Relaxed surfaces of TiScN2 (R-3m)

Miller indices refer to the conventional cell with roughly a = 3.1 Å, c = 15.1 Å. A slab's termination, or an adsorbate's site, needn't be the most stable one. Unless it was free, the lattice is the bulk crystal's, which may come from another functional.

A (10-14) slab (14 N, 7 Sc and 7 Ti atoms), relaxed in r2SCAN:
28
Lattice="3.0683 0 0 0 6.17 0 0 0 28.0325" pbc="T T F"
Sc 1.534 1.553 7.503
N 0 3.192 7.467
N 0 6.115 7.502
Ti 1.534 4.659 7.657
N 1.534 4.68 9.611
Ti 0 0.038 9.69
N 1.534 1.495 9.662
Sc 0 3.057 9.691
N 0 0.035 11.813
Ti 1.534 1.518 11.82
Sc 1.534 4.613 11.837
N 0 3.014 11.896
N 1.534 1.57 13.98
Ti 0 3.052 14.016
Sc 0 6.137 14.016
N 1.534 4.534 14.052
N 0 3.089 16.137
Sc 1.534 1.49 16.196
Ti 1.534 4.586 16.213
N 0 6.068 16.22
Sc 0 3.046 18.342
Ti 0 6.066 18.342
N 1.534 1.424 18.422
N 1.534 4.609 18.371
Ti 1.534 1.445 20.376
Sc 1.534 4.55 20.53
N 0 6.159 20.53
N 0 2.911 20.566
